Relaxed structures from a DFT study of the gas-phase protolysis SiH3N(CH3)2 + N2H4 → SiH3NHNH2 + HN(CH3)2

They can include metastable forms and fragments. Learned potentials proposed many of the starting structures.

A free molecule (6 H, 2 N and 1 Si atoms, singlet), relaxed in ωB97X-D3(BJ):
9
pbc="F F F"
N 0.639 1.281 -0.36
H 0.046 1.881 -0.924
H 1.254 1.859 0.2
N -0.129 0.434 0.473
H -0.835 0.88 1.041
Si -0.216 -1.214 -0.016
H -0.77 -1.398 -1.388
H -1.119 -1.883 0.961
H 1.129 -1.841 0.014
